Relaxed crystal structures

Hf2ON2 (Immm), relaxed in r2SCAN:
{"group": "Immm", "cell": {"a": 3.226, "b": 4.195, "c": 10.021}, "sites": [["Hf", "4i", 0, 0, 0.1611], ["N", "4j", 0.5, 0, 0.2953], ["O", "2b", 0, 0.5, 0.5]]}

Hf2N2Se (Immm), relaxed in r2SCAN:
{"group": "Immm", "cell": {"a": 3.573, "b": 4.117, "c": 11.883}, "sites": [["Hf", "4i", 0, 0, 0.1776], ["N", "4j", 0.5, 0, 0.2749], ["Se", "2b", 0, 0.5, 0.5]]}
